Relaxed structures: CaMg2H6

Biaxial strain was applied to CaMg2H6 in the (110) plane. Positive strain is tensile. Indices refer to the conventional cell of the ordered crystal (P4/mmm). The atoms and the rest of the lattice relaxed, so that the only stress is the imposed one.

CaMg2H6 (P4/mmm), relaxed in r2SCAN (our DFT code):
{"group": "P4/mmm", "cell": {"a": 3.683, "c": 7.787}, "sites": [["Ca", "1a", 0, 0, 0], ["H", "1c", 0.5, 0.5, 0], ["H", "1d", 0.5, 0.5, 0.5], ["H", "4i", 0, 0.5, 0.202], ["Mg", "2h", 0.5, 0.5, 0.2683]]}

CaMg2H6 (P4/mmm), relaxed in LDA (VASP):
{"group": "P4/mmm", "cell": {"a": 3.606, "c": 7.745}, "sites": [["Ca", "1a", 0, 0, 0], ["H", "1c", 0.5, 0.5, 0], ["H", "1d", 0.5, 0.5, 0.5], ["H", "4i", 0, 0.5, 0.1961], ["Mg", "2h", 0.5, 0.5, 0.268]]}

CaMg2H6 (P4/mmm), relaxed in r2SCAN+D3(BJ)-ATM (our DFT code):
{"group": "P4/mmm", "cell": {"a": 3.662, "c": 7.764}, "sites": [["Ca", "1a", 0, 0, 0], ["H", "1c", 0.5, 0.5, 0], ["H", "1d", 0.5, 0.5, 0.5], ["H", "4i", 0, 0.5, 0.202], ["Mg", "2h", 0.5, 0.5, 0.2687]]}

CaMg2H6 (P4/mmm), +0.8% biaxial strain in the (110) plane, relaxed in r2SCAN (our DFT code):
{"group": "Cmmm", "cell": {"a": 5.187, "b": 5.251, "c": 7.849}, "sites": [["Ca", "2a", 0, 0, 0], ["H", "2b", 0, 0.5, 0], ["H", "2c", 0, 0.5, 0.5], ["H", "8m", 0.25, 0.25, 0.2019], ["Mg", "4l", 0, 0.5, 0.2685]]}

CaMg2H6 (P4/mmm), +0.8% biaxial strain in the (110) plane, relaxed in PBEsol (our DFT code):
{"group": "Cmmm", "cell": {"a": 5.152, "b": 5.216, "c": 7.876}, "sites": [["Ca", "2a", 0, 0, 0], ["H", "2b", 0, 0.5, 0], ["H", "2c", 0, 0.5, 0.5], ["H", "8m", 0.25, 0.25, 0.1975], ["Mg", "4l", 0, 0.5, 0.2682]]}

CaMg2H6 (P4/mmm), +0.8% biaxial strain in the (110) plane, relaxed in LDA (VASP):
{"group": "Cmmm", "cell": {"a": 5.077, "b": 5.141, "c": 7.807}, "sites": [["Ca", "2a", 0, 0, 0], ["H", "2b", 0, 0.5, 0], ["H", "2c", 0, 0.5, 0.5], ["H", "8m", 0.25, 0.25, 0.1959], ["Mg", "4l", 0, 0.5, 0.2681]]}

CaMg2H6 (P4/mmm), +0.8% biaxial strain in the (110) plane, relaxed in r2SCAN+D3(BJ)-ATM (our DFT code):
{"group": "Cmmm", "cell": {"a": 5.157, "b": 5.22, "c": 7.826}, "sites": [["Ca", "2a", 0, 0, 0], ["H", "2b", 0, 0.5, 0], ["H", "2c", 0, 0.5, 0.5], ["H", "8m", 0.25, 0.25, 0.2019], ["Mg", "4l", 0, 0.5, 0.2689]]}

CaMg2H6 (P4/mmm), +1.6% biaxial strain in the (110) plane, relaxed in r2SCAN (our DFT code):
{"group": "Cmmm", "cell": {"a": 5.167, "b": 5.292, "c": 7.912}, "sites": [["Ca", "2a", 0, 0, 0], ["H", "2b", 0, 0.5, 0], ["H", "2c", 0, 0.5, 0.5], ["H", "8m", 0.25, 0.25, 0.2017], ["Mg", "4l", 0, 0.5, 0.2686]]}

CaMg2H6 (P4/mmm), +1.6% biaxial strain in the (110) plane, relaxed in PBEsol (our DFT code):
{"group": "Cmmm", "cell": {"a": 5.13, "b": 5.257, "c": 7.939}, "sites": [["Ca", "2a", 0, 0, 0], ["H", "2b", 0, 0.5, 0], ["H", "2c", 0, 0.5, 0.5], ["H", "8m", 0.25, 0.25, 0.1974], ["Mg", "4l", 0, 0.5, 0.2684]]}

CaMg2H6 (P4/mmm), +1.6% biaxial strain in the (110) plane, relaxed in LDA (VASP):
{"group": "Cmmm", "cell": {"a": 5.056, "b": 5.182, "c": 7.869}, "sites": [["Ca", "2a", 0, 0, 0], ["H", "2b", 0, 0.5, 0], ["H", "2c", 0, 0.5, 0.5], ["H", "8m", 0.25, 0.25, 0.1957], ["Mg", "4l", 0, 0.5, 0.2682]]}

CaMg2H6 (P4/mmm), +1.6% biaxial strain in the (110) plane, relaxed in r2SCAN+D3(BJ)-ATM (our DFT code):
{"group": "Cmmm", "cell": {"a": 5.137, "b": 5.262, "c": 7.888}, "sites": [["Ca", "2a", 0, 0, 0], ["H", "2b", 0, 0.5, 0], ["H", "2c", 0, 0.5, 0.5], ["H", "8m", 0.25, 0.25, 0.2017], ["Mg", "4l", 0, 0.5, 0.2691]]}

CaMg2H6 (P4/mmm), +2.4% biaxial strain in the (110) plane, relaxed in r2SCAN (our DFT code):
{"group": "Cmmm", "cell": {"a": 5.147, "b": 5.334, "c": 7.974}, "sites": [["Ca", "2a", 0, 0, 0], ["H", "2b", 0, 0.5, 0], ["H", "2c", 0, 0.5, 0.5], ["H", "8m", 0.25, 0.25, 0.2016], ["Mg", "4l", 0, 0.5, 0.2688]]}

CaMg2H6 (P4/mmm), +2.4% biaxial strain in the (110) plane, relaxed in PBEsol (our DFT code):
{"group": "Cmmm", "cell": {"a": 5.11, "b": 5.298, "c": 8.001}, "sites": [["Ca", "2a", 0, 0, 0], ["H", "2b", 0, 0.5, 0], ["H", "2c", 0, 0.5, 0.5], ["H", "8m", 0.25, 0.25, 0.1973], ["Mg", "4l", 0, 0.5, 0.2685]]}

CaMg2H6 (P4/mmm), +2.4% biaxial strain in the (110) plane, relaxed in LDA (VASP):
{"group": "Cmmm", "cell": {"a": 5.035, "b": 5.223, "c": 7.931}, "sites": [["Ca", "2a", 0, 0, 0], ["H", "2b", 0, 0.5, 0], ["H", "2c", 0, 0.5, 0.5], ["H", "8m", 0.25, 0.25, 0.1956], ["Mg", "4l", 0, 0.5, 0.2683]]}

CaMg2H6 (P4/mmm), +2.4% biaxial strain in the (110) plane, relaxed in r2SCAN+D3(BJ)-ATM (our DFT code):
{"group": "Cmmm", "cell": {"a": 5.117, "b": 5.303, "c": 7.95}, "sites": [["Ca", "2a", 0, 0, 0], ["H", "2b", 0, 0.5, 0], ["H", "2c", 0, 0.5, 0.5], ["H", "8m", 0.25, 0.25, 0.2016], ["Mg", "4l", 0, 0.5, 0.2693]]}

CaMg2H6 (P4/mmm), +2.4% biaxial strain in the (110) plane, other dimensions held, relaxed in r2SCAN (our DFT code):
{"group": "Cmmm", "cell": {"a": 5.209, "b": 5.334, "c": 7.974}, "sites": [["Ca", "2a", 0, 0, 0], ["H", "2b", 0, 0.5, 0], ["H", "2c", 0, 0.5, 0.5], ["H", "8m", 0.25, 0.25, 0.2016], ["Mg", "4l", 0, 0.5, 0.2682]]}

CaMg2H6 (P4/mmm), +2.4% biaxial strain in the (110) plane, other dimensions held, relaxed in PBEsol (our DFT code):
{"group": "Cmmm", "cell": {"a": 5.174, "b": 5.298, "c": 8.001}, "sites": [["Ca", "2a", 0, 0, 0], ["H", "2b", 0, 0.5, 0], ["H", "2c", 0, 0.5, 0.5], ["H", "8m", 0.25, 0.25, 0.1973], ["Mg", "4l", 0, 0.5, 0.2678]]}

CaMg2H6 (P4/mmm), +2.4% biaxial strain in the (110) plane, other dimensions held, relaxed in LDA (VASP):
{"group": "Cmmm", "cell": {"a": 5.1, "b": 5.223, "c": 7.931}, "sites": [["Ca", "2a", 0, 0, 0], ["H", "2b", 0, 0.5, 0], ["H", "2c", 0, 0.5, 0.5], ["H", "8m", 0.25, 0.25, 0.1956], ["Mg", "4l", 0, 0.5, 0.2676]]}

CaMg2H6 (P4/mmm), +2.4% biaxial strain in the (110) plane, other dimensions held, relaxed in r2SCAN+D3(BJ)-ATM (our DFT code):
{"group": "Cmmm", "cell": {"a": 5.179, "b": 5.303, "c": 7.95}, "sites": [["Ca", "2a", 0, 0, 0], ["H", "2b", 0, 0.5, 0], ["H", "2c", 0, 0.5, 0.5], ["H", "8m", 0.25, 0.25, 0.2016], ["Mg", "4l", 0, 0.5, 0.2686]]}
